Relaxed point defects in Be2SnSiAs4 (I-4)

Each is one defect in a periodic cell, named by the atoms that it adds and removes. Nearby atoms may have rearranged, and its site needn't be the most stable one. Unless it was free, the lattice is the bulk crystal's, which may come from another functional.

Li in place of one Be atom (As64Be31LiSi16Sn16, charge -1), relaxed in r2SCAN:
128
Lattice="10.948 10.948 0 -10.948 10.948 0 0 10.948 10.9736" pbc="T T T"
Sn -2.744 8.202 -0.001
Sn 2.728 8.202 0.007
Sn -8.227 13.652 0.038
Sn 8.218 13.705 0.032
Sn -2.73 19.147 0.003
Sn 2.741 19.151 0.001
As -1.248 4.333 1.393
As -6.631 9.667 1.44
As -1.188 9.693 1.439
As 4.288 9.695 1.435
As -9.716 12.097 1.425
As -6.66 15.17 1.444
As -1.189 15.165 1.437
As 4.283 15.167 1.437
As -1.2 20.641 1.45
As 1.189 6.731 1.475
As -4.33 6.762 1.46
As -4.289 12.207 1.461
As 1.182 12.208 1.458
As 6.655 12.203 1.464
As -4.294 17.678 1.457
As 1.18 17.681 1.461
Li 0.001 2.764 2.742
Si -2.763 5.508 2.714
Be -5.47 8.227 2.744
Be 0.005 8.225 2.743
Be 5.477 8.224 2.74
Si -8.187 10.917 2.717
Si -2.735 10.949 2.746
Si 2.739 10.951 2.743
Be -5.473 13.698 2.743
Be 0.004 13.699 2.742
Be 5.479 13.699 2.74
Si -2.739 16.422 2.744
Si 2.736 16.425 2.745
Be 0.001 19.175 2.743
Si -8.176 16.453 2.774
Si -2.769 21.872 2.774
As -1.471 7.024 4.036
As -3.987 9.394 4.037
As 1.482 9.402 4.036
As -6.944 12.487 4.032
As -1.469 12.501 4.044
As 4.003 12.5 4.042
As -3.994 14.871 4.036
As 1.481 14.872 4.037
As 6.958 14.879 4.019
As -6.916 18.01 4.044
As -1.472 17.97 4.042
As 4.002 17.974 4.044
As -4.02 20.31 4.034
As 1.485 20.34 4.031
As -9.347 14.927 4.077
As -1.576 23.39 4.081
Be -2.726 8.215 5.485
Be 2.744 8.225 5.49
Sn 0.001 10.941 5.498
Be -8.167 13.706 5.502
Be -2.736 13.693 5.489
Be 2.743 13.695 5.489
Be 8.183 13.682 5.495
Sn -10.92 16.401 5.456
Sn -5.476 16.422 5.491
Sn -0.004 16.414 5.498
Sn 5.474 16.404 5.482
Be -2.735 19.167 5.487
Be 2.736 19.168 5.486
Sn -5.472 21.883 5.489
Sn -0.025 21.896 5.454
Sn 5.476 21.891 5.486
As -3.922 12.428 6.937
As 1.549 12.435 6.935
As -9.407 17.9 6.92
As -3.921 17.904 6.932
As 1.549 17.906 6.933
As 7.021 17.899 6.925
As -1.547 20.425 6.939
As 3.92 20.419 6.948
As -3.94 23.382 6.936
As 1.543 23.377 6.904
As -1.546 25.889 6.927
As -1.556 9.466 6.952
As -7.014 14.944 6.96
As -1.557 14.94 6.955
As 3.916 14.946 6.957
As -7.03 20.423 6.954
Be -2.725 10.964 8.239
Be 2.742 10.965 8.236
Si -5.464 13.697 8.24
Si -0.002 13.687 8.246
Be -8.209 16.439 8.223
Be -2.734 16.436 8.234
Be 2.732 16.431 8.241
Be 8.22 16.425 8.217
Si -10.94 19.152 8.223
Si -5.473 19.164 8.231
Si -0.009 19.171 8.223
Si 5.476 19.16 8.231
Be -2.733 21.911 8.222
Be 2.736 21.918 8.218
Si -5.483 24.625 8.241
Si 0.003 24.633 8.22
As -1.257 12.139 9.542
As -4.203 15.23 9.534
As 1.265 15.229 9.548
As -6.732 17.609 9.514
As -1.253 17.624 9.508
As 4.215 17.61 9.522
As -9.682 20.696 9.517
As -4.205 20.715 9.523
As 1.269 20.713 9.519
As 6.743 20.708 9.53
As -6.737 23.09 9.532
As -1.251 23.08 9.513
As 4.222 23.081 9.514
As -4.21 26.185 9.522
As 1.263 26.187 9.521
As -1.258 28.551 9.511
Be -5.475 16.435 10.966
Be 5.475 16.425 10.97
Be -0.007 16.467 10.955
Be -10.931 21.869 10.957
Be -5.468 21.903 10.969
Be 0.005 21.903 10.966
Be 5.479 21.911 10.97
Sn -2.738 24.622 10.964
Sn 2.735 24.626 10.964
Be 0.002 27.381 10.967

Li in place of one Be atom (As64Be31LiSi16Sn16, atomic moments summing to 0.6 μB), relaxed in r2SCAN:
128
Lattice="10.948 10.948 0 -10.948 10.948 0 0 10.948 10.9736" pbc="T T T"
Sn -2.745 8.206 0.003
Sn 2.731 8.208 0.004
Be 5.475 10.962 -0.001
Sn -8.224 13.66 0.038
Sn 8.216 13.697 0.033
Sn -2.734 19.149 0.004
Sn 2.736 19.152 0.008
As -1.257 4.351 1.386
As -6.628 9.666 1.439
As -1.189 9.699 1.44
As 4.288 9.698 1.438
As -9.714 12.109 1.422
As -6.656 15.173 1.444
As -1.191 15.166 1.442
As 4.28 15.168 1.44
As 1.191 6.742 1.473
As -4.332 6.765 1.457
As -4.29 12.211 1.46
As 1.179 12.212 1.462
As 6.654 12.206 1.469
As -4.293 17.682 1.459
As 1.176 17.682 1.463
As -1.203 20.642 1.453
Li -0.012 2.759 2.739
Si -2.77 5.512 2.726
Be -5.473 8.222 2.747
Be 0 8.226 2.744
Be 5.47 8.219 2.739
Si -8.188 10.911 2.713
Si -2.738 10.949 2.749
Si 2.738 10.951 2.745
Be -5.479 13.692 2.742
Be -0.001 13.697 2.747
Be 5.471 13.694 2.742
Si -2.74 16.422 2.747
Si 2.733 16.423 2.748
Be -0.003 19.171 2.744
Si -8.173 16.456 2.766
Si -2.768 21.869 2.781
As -1.474 7.035 4.041
As -3.994 9.398 4.041
As 1.477 9.406 4.039
As -6.948 12.484 4.031
As -1.474 12.503 4.047
As 3.999 12.502 4.046
As -3.999 14.869 4.034
As 1.476 14.873 4.042
As 6.948 14.881 4.023
As -1.475 17.975 4.044
As 3.998 17.976 4.046
As -4.026 20.309 4.037
As 1.48 20.344 4.034
As -9.356 14.946 4.083
As -6.919 18.013 4.05
As -1.58 23.398 4.085
Be -2.732 8.216 5.489
Be 2.74 8.224 5.491
Sn -0.003 10.945 5.5
Be -8.177 13.685 5.497
Be -2.738 13.693 5.491
Be 2.739 13.693 5.493
Be 8.176 13.682 5.5
Sn -10.932 16.413 5.472
Sn -5.474 16.422 5.488
Sn -0.007 16.418 5.498
Sn 5.472 16.41 5.488
Be -2.738 19.162 5.49
Be 2.733 19.164 5.489
Sn -5.472 21.887 5.489
Sn -0.029 21.895 5.459
Sn 5.475 21.892 5.494
As -3.92 12.431 6.937
As 1.548 12.436 6.938
As -9.403 17.908 6.927
As -3.922 17.903 6.934
As 1.547 17.907 6.935
As 7.021 17.904 6.929
As -1.55 20.425 6.942
As 3.915 20.422 6.95
As -3.941 23.384 6.94
As 1.54 23.378 6.908
As -1.55 25.891 6.932
As -1.558 9.472 6.953
As -1.557 14.942 6.956
As 3.914 14.95 6.957
As -7.021 14.951 6.954
As -7.031 20.428 6.954
Be -2.732 10.96 8.241
Be 2.736 10.961 8.239
Si -5.468 13.689 8.238
Si -0.002 13.687 8.249
Be -8.217 16.433 8.224
Be -2.739 16.427 8.235
Be 2.73 16.429 8.241
Be 8.214 16.423 8.219
Si -10.947 19.153 8.226
Si -5.474 19.16 8.231
Si -0.009 19.169 8.225
Si 5.474 19.162 8.233
Be -2.739 21.905 8.222
Be 2.729 21.913 8.221
Si -5.483 24.628 8.242
Si 0 24.632 8.225
As -1.261 12.141 9.544
As -4.209 15.233 9.536
As 1.264 15.233 9.548
As -6.738 17.61 9.517
As -1.261 17.626 9.51
As 4.213 17.614 9.523
As -9.687 20.699 9.523
As -4.21 20.716 9.526
As 1.264 20.716 9.522
As 6.739 20.713 9.535
As -6.74 23.093 9.532
As -1.258 23.08 9.515
As 4.214 23.085 9.516
As -4.213 26.189 9.525
As 1.258 26.189 9.525
As -1.262 28.553 9.515
Be -5.479 16.428 10.97
Be 5.475 16.427 10.971
Be -0.002 16.467 10.956
Be -5.47 21.901 10.97
Be 0.003 21.904 10.969
Sn -2.739 24.626 10.966
Sn 2.73 24.627 10.969
Be -0.004 27.376 10.971
Be 0.01 32.814 10.963

One interstitial H atom (As24Be12HSi6Sn6, charge +1), relaxed in r2SCAN:
49
Lattice="2.737 -8.211 -5.4868 2.737 8.211 -5.4868 8.211 -2.737 5.4868" pbc="T T T"
H 6.038 1.659 -8.665
Be 5.47 -2.766 -8.231
Si 8.324 -0.132 -8.177
Be 5.246 2.997 -8.023
As 3.976 -3.934 -6.933
As 6.939 -1.588 -6.918
As 3.967 1.52 -6.903
Sn 5.519 -5.418 -5.514
Be 8.209 -2.773 -5.487
Sn 5.488 -0.008 -5.473
Sn 10.939 -0.048 -5.473
Be 8.198 2.693 -5.501
Sn 5.451 5.45 -5.454
As 4.155 -7.266 -4.252
As 7.031 -4.003 -3.993
As 12.487 -4.025 -4.026
As 3.921 -1.489 -4.043
As 9.38 -1.507 -4.029
As 7.024 1.466 -4.023
As 3.909 3.958 -4.021
Si 10.934 -2.754 -2.755
Be 2.736 -0.014 -2.753
Si 10.906 2.715 -2.755
Be 8.222 -5.506 -2.736
Si 5.465 -2.729 -2.742
Be 8.205 -0.021 -2.743
Si 5.472 2.716 -2.735
Be 8.224 5.408 -2.747
As 1.269 -1.244 -1.484
As 6.747 -6.694 -1.441
As 4.212 -4.284 -1.434
As 9.679 -4.289 -1.444
As 6.737 -1.201 -1.444
As 4.206 1.168 -1.439
As 9.667 1.17 -1.441
As 6.733 4.26 -1.438
Be 10.889 5.346 -0.089
Be 10.948 -5.47 -0.017
Sn 8.203 -2.749 0.01
Be 5.482 -0.021 -0.009
Be 10.918 -0.01 0.007
Sn 8.192 2.709 0.013
As 9.718 -6.703 1.42
As 6.646 -4.248 1.433
As 4.349 -1.33 1.441
As 9.751 -1.274 1.462
As 6.653 1.226 1.463
Si 8.203 -0.026 2.747
As 6.94 -1.576 4.036

One interstitial H atom (As24Be12HSi6Sn6, charge -1), loosely relaxed in r2SCAN:
49
Lattice="2.737 -8.211 -5.4868 2.737 8.211 -5.4868 8.211 -2.737 5.4868" pbc="T T T"
Be 5.481 0.002 -10.93
Be 5.41 -2.77 -8.186
Si 8.211 0.02 -8.205
As 3.878 -4.019 -7.034
As 6.927 -1.541 -6.928
As 4.01 1.563 -6.936
Sn 5.409 -5.421 -5.534
Be 8.194 -2.727 -5.486
Sn 5.465 0.011 -5.47
Be 2.764 2.752 -5.498
Sn 10.947 0.022 -5.442
As 3.942 -6.936 -4.02
As 6.986 -3.977 -4.037
As 12.493 -3.981 -3.996
As 3.914 -1.494 -4.045
As 9.384 -1.469 -4.016
As 7.013 1.499 -4.021
As 3.917 4.015 -4.026
Be 2.758 -0.01 -2.751
Be 2.751 -5.46 -2.737
Be 8.185 -5.416 -2.747
Si 5.47 -2.708 -2.733
Si 10.931 -2.73 -2.72
Be 8.195 0.011 -2.726
Si 5.446 2.738 -2.729
Si 10.952 2.751 -2.713
Be 8.208 5.475 -2.704
As 6.745 -6.645 -1.422
As 4.214 -4.259 -1.423
As 9.657 -4.271 -1.437
As 1.27 -1.166 -1.423
As 6.722 -1.158 -1.429
As 4.172 1.2 -1.438
As 9.671 1.209 -1.421
As 6.709 4.292 -1.448
As 9.632 -9.809 -1.334
Be 10.957 -5.501 -0.063
Be 5.481 -5.459 0.012
Sn 2.749 -2.704 0.039
Sn 8.218 -2.69 0.043
Be 5.451 0.053 -0.006
Sn 8.196 2.781 0.025
As 9.856 -1.274 1.437
As 6.572 1.37 1.418
As 9.768 -6.705 1.474
As 6.671 -4.21 1.482
As 4.305 -1.225 1.485
H 7.141 -1.194 1.533
Si 7.947 -0.28 2.472

One interstitial H atom (As24Be12HSi6Sn6, atomic moments summing to 0.6 μB), relaxed in r2SCAN:
49
Lattice="2.737 -8.211 -5.4868 2.737 8.211 -5.4868 8.211 -2.737 5.4868" pbc="T T T"
Be 5.496 -2.714 -8.228
As 4.051 -3.875 -6.879
As 6.972 -1.534 -6.936
As 4.031 1.548 -6.948
Sn 5.49 -5.471 -5.47
Be 2.736 -2.727 -5.48
Be 8.228 -2.737 -5.502
Sn 5.487 0.002 -5.485
Be 2.76 2.707 -5.513
Sn 5.476 5.468 -5.479
As 3.935 -6.962 -4.041
As 7.036 -3.979 -4.03
As 12.497 -3.977 -4.047
As 3.943 -1.483 -4.03
As 9.415 -1.477 -4.046
As 7.027 1.487 -4.03
As 3.919 3.984 -4.036
Be 2.758 -5.474 -2.758
Be 8.226 0.001 -2.759
Si 5.491 -8.196 -2.742
Be 8.197 -5.454 -2.74
Si 5.485 -2.735 -2.738
Si 10.959 -2.727 -2.747
Be 2.757 -0.028 -2.742
Si 10.948 2.73 -2.739
Si 5.486 2.757 -2.741
As 9.698 -4.283 -1.455
As 6.756 -1.189 -1.452
As 4.217 1.205 -1.455
As 6.758 4.309 -1.458
As 6.753 -6.657 -1.439
As 4.22 -4.286 -1.445
As 1.273 -1.195 -1.448
As 9.687 1.178 -1.442
Sn 8.242 -8.219 -0.016
Be 5.478 -5.48 -0.007
Sn 8.216 -2.749 -0.002
Be 5.46 -0.021 -0.045
Sn 8.199 2.732 0.006
As 6.666 -4.227 1.45
As 4.293 -1.25 1.448
As 9.807 -1.307 1.428
As 6.57 1.27 1.431
As 9.765 -6.727 1.455
H 9.067 1.141 1.6
Si 8.312 0.126 2.638
Be 5.51 -2.718 2.736
As 6.999 -1.504 3.994
Be 8.217 -2.725 5.454

One Si vacancy (As32Be16Si7Sn8), relaxed in r2SCAN:
63
Lattice="-10.948 0 0 0 -10.948 0 16.422 16.422 10.9736" pbc="T T T"
Sn -2.742 -8.201 0
Be -0.003 -5.44 0.044
Be -5.484 -0.044 0.008
Be -5.339 -5.654 0.218
As 1.215 -4.165 1.428
As -6.713 -1.356 1.352
As -4.295 1.243 1.436
As -6.71 -6.758 1.494
As -1.185 -6.727 1.454
As -4.282 -4.185 1.472
As -1.175 -1.263 1.454
As 1.186 1.245 1.456
Si 2.685 -5.442 2.747
Be -5.509 -2.701 2.73
Be 0.019 -2.742 2.729
Si 2.762 -0.058 2.685
Si -2.732 -0.003 2.737
Be 0.007 2.735 2.743
Si -2.724 -5.472 2.762
Be -5.458 2.71 2.751
As -1.468 -3.904 4.038
As 3.992 -3.918 4.034
As -3.995 -1.556 4.033
As 1.484 -1.56 4.025
As 4.005 1.522 3.999
As -1.473 1.552 4.03
As -3.988 3.92 4.045
As 1.484 3.922 4.038
Be 2.784 2.749 5.444
Be 2.74 -2.726 5.482
Sn 0.039 0.026 5.473
Sn 5.476 -0.003 5.48
Be -2.704 2.737 5.492
Sn 0.014 5.487 5.482
Sn 5.479 5.486 5.483
Be 8.209 8.216 5.492
As 1.636 1.495 6.878
As 7.035 1.494 6.949
As 3.948 3.993 6.931
As 9.42 4.02 6.925
As 7.043 6.939 6.95
As 1.555 6.976 6.943
As 3.926 9.47 6.944
As 9.423 9.501 6.943
Be 7.94 10.744 8.056
Be 2.766 5.485 8.208
Si 5.461 8.179 8.229
Be 2.752 10.976 8.222
As 10.905 2.611 8.344
Si 5.5 2.77 8.27
Be 8.195 5.43 8.259
Si 10.935 8.207 8.252
As 12.251 4.336 9.503
As 4.224 6.635 9.534
As 9.693 6.636 9.525
As 12.17 9.816 9.509
As 4.227 12.137 9.525
As 6.835 4.184 9.607
As 6.685 9.734 9.562
Sn 8.482 13.278 10.714
Sn 8.212 8.179 10.969
Sn 13.696 13.7 10.959
Be 5.521 16.377 10.972

One Sn vacancy (As32Be16Si8Sn7), relaxed in r2SCAN:
63
Lattice="-10.948 0 0 0 -10.948 0 16.422 16.422 10.9736" pbc="T T T"
Be -0.01 -5.462 0.02
Sn -8.201 -2.73 0.013
Sn -2.729 -2.747 0.005
Be -10.929 0.006 0.004
Be -5.465 -0.022 0.016
As -6.639 -6.736 1.447
As -1.164 -1.261 1.446
As 1.203 1.268 1.448
As -1.172 -6.753 1.458
As -4.28 -4.225 1.459
As 1.191 -4.191 1.477
As -6.659 -1.265 1.49
As -4.241 1.252 1.457
Si -2.718 -5.488 2.739
Si 2.759 -5.471 2.742
Be -5.442 2.734 2.737
Be 0.037 2.734 2.749
Be -5.47 -2.75 2.755
Be 0.016 -2.682 2.783
Si -2.667 0.024 2.759
Si 2.722 0.013 2.775
As -1.437 -3.939 4.038
As -3.979 -1.507 4.037
As 4.022 1.561 4.028
As -3.964 3.91 4.045
As 1.496 3.931 4.026
As 3.989 -3.902 4.052
As -1.34 1.507 4.095
As 1.4 -1.434 4.153
Be -2.907 -2.921 5.313
Sn 5.457 -0.005 5.504
Be -2.668 2.722 5.48
Be 2.726 2.714 5.459
Sn 0.061 5.484 5.521
Sn 5.482 5.47 5.5
Be 2.687 8.208 5.52
As -0.15 -0.102 5.588
As 1.47 1.381 6.798
As 7.019 1.506 6.918
As 3.9 3.982 6.941
As 9.409 4.004 6.932
As 3.911 9.459 6.943
As 1.542 6.974 7.001
As 7.07 6.964 6.978
Si 10.738 8.317 8.041
Si 5.452 2.743 8.242
Si 10.951 2.701 8.176
Be 2.73 5.475 8.231
Si 5.471 8.219 8.228
Be 2.67 10.919 8.207
Be 8.26 5.466 8.276
Be 7.988 11.201 8.458
As 12.205 4.246 9.508
As 6.739 4.284 9.523
As 9.757 6.639 9.519
As 4.229 6.658 9.527
As 12.161 9.712 9.464
As 4.186 12.11 9.5
As 9.71 12.112 9.522
As 6.746 9.732 9.557
Sn 13.673 8.239 10.938
Sn 8.276 8.163 10.962
Be 10.989 10.91 10.958

Te in place of one As atom (As63Be32Si16Sn16Te, charge +1), relaxed in r2SCAN:
128
Lattice="10.948 10.948 0 -10.948 10.948 0 0 10.948 10.9736" pbc="T T T"
Be -0.002 5.504 0.001
Sn -2.734 8.207 0.003
Sn 2.737 13.674 0
Sn 8.195 13.68 0.004
Sn 2.73 19.137 0.001
As -1.213 4.25 1.433
As -6.622 9.66 1.421
As -1.185 9.696 1.438
As 4.288 9.694 1.439
Te -9.738 12.237 1.436
As -1.184 15.166 1.438
As 4.286 15.166 1.435
As -1.205 20.619 1.438
As -4.293 6.733 1.454
As 1.179 6.746 1.458
As -4.282 12.207 1.462
As 1.181 12.207 1.459
As 6.645 12.21 1.459
As -6.63 15.197 1.471
As -4.287 17.685 1.465
As 1.181 17.671 1.463
Si 2.725 5.494 2.746
Be -5.453 8.204 2.748
Be 0.002 8.233 2.744
Be 5.479 8.23 2.739
Si -2.73 10.949 2.748
Si 2.737 10.951 2.74
Si 8.198 10.95 2.733
Be -5.453 13.686 2.745
Be 0.007 13.699 2.739
Be 5.472 13.703 2.743
Si -2.731 16.423 2.741
Si 2.743 16.419 2.746
Be 0.003 19.158 2.734
Be 10.844 13.827 2.843
Si 8.194 16.437 2.753
Si 2.863 21.79 2.845
As -1.474 7.033 4.038
As -3.988 9.395 4.032
As 1.486 9.397 4.031
As -1.47 12.505 4.038
As 4.001 12.5 4.037
As -3.991 14.873 4.031
As 1.484 14.869 4.031
As 6.953 14.87 4.034
As -6.941 17.976 4.039
As -1.469 17.972 4.041
As 4.005 17.972 4.041
As -3.989 20.344 4.032
As -6.919 12.494 4.068
As -9.467 14.893 4.054
As 1.471 20.321 4.056
As -1.487 23.436 4.054
Be -2.733 8.222 5.485
Be 2.742 8.222 5.48
Sn -0.003 10.938 5.481
Sn 5.474 10.942 5.481
Be -8.21 13.693 5.493
Be -2.733 13.697 5.479
Be 2.744 13.697 5.479
Be 8.211 13.7 5.488
Sn -5.473 16.415 5.489
Sn 0.004 16.411 5.485
Sn 5.476 16.416 5.488
Sn 10.934 16.43 5.501
Be -2.732 19.167 5.481
Be 2.748 19.155 5.495
Sn 0.003 21.894 5.506
Sn 5.496 21.874 5.512
As -1.556 9.472 6.946
As -3.92 12.439 6.927
As 1.554 12.426 6.917
As -7.028 14.945 6.947
As -1.558 14.948 6.942
As 3.922 14.944 6.944
As -9.392 17.903 6.922
As -3.923 17.903 6.923
As 1.546 17.905 6.924
As 7.025 17.905 6.927
As -7.025 20.418 6.943
As -1.556 20.415 6.945
As -3.914 23.372 6.916
As 1.555 23.382 6.935
As 3.918 20.413 6.952
As -1.557 25.89 6.95
Si -0.005 8.198 8.214
Be -2.747 10.96 8.215
Be 2.738 10.959 8.213
Si -5.475 13.686 8.231
Si -0.001 13.681 8.207
Si 5.498 13.691 8.207
Be -8.207 16.435 8.227
Be -2.735 16.437 8.226
Be 8.214 16.437 8.227
Be 2.746 16.451 8.212
Si -5.471 19.16 8.225
Si 0.003 19.166 8.23
Si 5.477 19.16 8.231
Be -2.727 21.91 8.226
Be 2.743 21.908 8.231
Si 0 24.637 8.234
As -1.282 12.146 9.495
As -4.21 15.241 9.523
As 1.235 15.274 9.493
As -6.727 17.608 9.515
As -1.26 17.614 9.514
As 4.22 17.608 9.519
As -9.679 20.69 9.501
As -4.202 20.707 9.521
As 1.268 20.712 9.526
As 6.737 20.713 9.524
As -6.696 23.061 9.486
As -1.252 23.079 9.518
As 4.218 23.081 9.518
As -4.206 26.186 9.526
As 1.27 26.185 9.524
As -1.252 28.548 9.517
Sn 2.879 13.822 10.827
Be 10.846 21.803 10.863
Be -5.473 16.43 10.968
Be 5.492 16.448 10.97
Sn 8.2 19.139 10.96
Sn 2.741 19.157 10.972
Be -5.446 21.91 10.971
Be 0.007 21.906 10.97
Be 5.474 21.905 10.968
Sn -2.73 24.626 10.97
Be 0.006 27.374 10.968

Te in place of one As atom (As23Be12Si6Sn6Te, charge +1), relaxed in HSE06:
48
Lattice="2.737 -8.211 -5.4868 2.737 8.211 -5.4868 8.211 -2.737 5.4868" pbc="T T T"
Be 5.474 -2.736 -8.264
Si 8.328 -0.094 -8.12
Be 5.385 2.851 -8.14
As 3.973 -3.886 -6.964
As 6.931 -1.573 -6.911
As 3.987 1.543 -6.918
Sn 5.598 -5.328 -5.615
Be 8.226 -2.742 -5.487
Sn 5.478 0.012 -5.475
Sn 10.959 -0.004 -5.461
Sn 5.453 5.479 -5.473
Te 3.951 -6.939 -4.068
As 7.05 -3.972 -3.998
As 12.475 -4.005 -4.047
As 3.924 -1.476 -4.044
As 9.398 -1.48 -4.036
As 7.037 1.481 -4.04
As 3.916 3.98 -4.044
Be 2.73 0.002 -2.765
Be 8.212 -0.004 -2.751
Si 5.489 2.741 -2.76
Si 10.924 2.736 -2.751
Be 8.206 5.448 -2.762
Be 8.229 -5.491 -2.746
Si 5.464 -2.718 -2.733
Si 10.938 -2.736 -2.742
As 9.653 -9.749 -1.476
As 1.264 -1.201 -1.476
As 4.225 1.177 -1.474
As 6.765 -6.656 -1.418
As 4.208 -4.265 -1.424
As 9.674 -4.28 -1.443
As 6.74 -1.179 -1.444
As 9.678 1.18 -1.45
As 6.737 4.285 -1.446
Be 10.841 5.375 -0.123
Be 5.469 -5.478 -0.009
Be 10.944 -5.458 -0.011
Sn 8.203 -2.731 0.003
Be 5.478 0.002 -0.012
Be 10.934 -0.006 -0.012
Sn 8.199 2.725 -0.011
As 9.751 -6.701 1.447
As 6.653 -4.221 1.439
As 4.31 -1.283 1.434
As 9.755 -1.257 1.446
As 6.657 1.253 1.442
Si 8.207 -0.001 2.729

Te in place of one As atom (As23Be12Si6Sn6Te, atomic moments summing to 0.4 μB), loosely relaxed in HSE06:
48
Lattice="2.737 -8.211 -5.4868 2.737 8.211 -5.4868 8.211 -2.737 5.4868" pbc="T T T"
Be 5.475 -2.736 -8.264
Si 8.324 -0.089 -8.129
Be 5.383 2.852 -8.141
As 3.972 -3.875 -6.968
As 6.941 -1.584 -6.916
As 3.979 1.557 -6.918
Sn 5.595 -5.334 -5.6
Be 8.226 -2.745 -5.49
Sn 5.482 0.015 -5.477
Sn 10.963 -0.001 -5.458
Sn 5.451 5.48 -5.474
Te 3.92 -6.949 -4.06
As 7.068 -3.96 -3.99
As 12.485 -3.999 -4.044
As 3.914 -1.479 -4.041
As 9.385 -1.486 -4.036
As 7.051 1.489 -4.04
As 3.905 3.974 -4.038
Be 2.73 0.003 -2.764
Be 8.212 -0.004 -2.752
Si 5.486 2.734 -2.758
Si 10.928 2.736 -2.752
Be 8.204 5.446 -2.764
Be 8.232 -5.488 -2.745
Si 5.466 -2.717 -2.734
Si 10.94 -2.733 -2.744
As 1.258 -1.189 -1.478
As 4.23 1.162 -1.475
As 9.679 1.174 -1.453
As 6.731 4.291 -1.452
As 6.763 -6.646 -1.426
As 4.213 -4.277 -1.428
As 9.687 -4.292 -1.446
As 6.734 -1.166 -1.448
Be 10.835 5.374 -0.126
Be 5.473 -5.479 -0.014
Be 10.951 -5.46 -0.014
Sn 8.204 -2.732 0.001
Be 5.476 0 -0.013
Be 10.929 -0.003 -0.011
Sn 8.195 2.723 -0.005
As 9.768 -6.692 1.448
As 6.644 -4.228 1.444
As 4.322 -1.277 1.439
As 9.763 -1.25 1.449
As 6.642 1.242 1.451
Si 8.209 0 2.734
As 6.915 -1.55 4.005

Ge in place of one As atom (As23Be12GeSi6Sn6, charge +1), relaxed in r2SCAN:
48
Lattice="2.737 -8.211 -5.4868 2.737 8.211 -5.4868 8.211 -2.737 5.4868" pbc="T T T"
Be 5.482 -2.74 -8.233
Si 8.24 -0.028 -8.129
Be 5.299 2.975 -8.069
As 4.037 1.513 -6.967
As 4.025 -3.914 -6.932
As 6.956 -1.591 -6.899
Be 8.221 -2.766 -5.48
Be 13.542 -2.764 -5.512
Be 2.765 -2.717 -5.51
Sn 5.507 -0.012 -5.471
Sn 10.95 -0.007 -5.472
Be 2.74 2.746 -5.493
Be 8.22 2.722 -5.486
Sn 5.453 5.475 -5.456
Sn 5.462 -5.456 -5.441
Ge 4.019 -7.173 -4.164
As 7.045 -3.99 -4.013
As 12.472 -4.025 -4.041
As 3.931 -1.474 -4.027
As 9.397 -1.488 -4.035
As 7.031 1.489 -4.025
As 3.93 3.966 -4.034
Si 10.934 -2.753 -2.76
Be 8.215 -0.009 -2.757
Be 8.194 5.448 -2.751
Be 8.223 -5.482 -2.736
Si 5.493 -2.722 -2.742
Be 2.761 0.034 -2.735
Si 5.487 2.737 -2.729
Si 10.917 2.773 -2.72
As 4.227 -4.284 -1.453
As 9.69 1.186 -1.456
As 6.763 -6.648 -1.417
As 9.688 -4.28 -1.44
As 1.292 -1.157 -1.436
As 6.744 -1.175 -1.435
As 4.22 1.204 -1.433
As 6.748 4.283 -1.439
Sn 8.219 -2.725 0.004
Be 5.479 0.001 -0.001
Sn 8.19 2.706 0.003
As 9.747 -6.667 1.427
As 6.646 -4.202 1.438
As 4.284 -1.25 1.442
As 9.769 -1.249 1.459
As 6.657 1.238 1.472
Si 8.225 0.009 2.76
As 6.907 -1.545 4.004
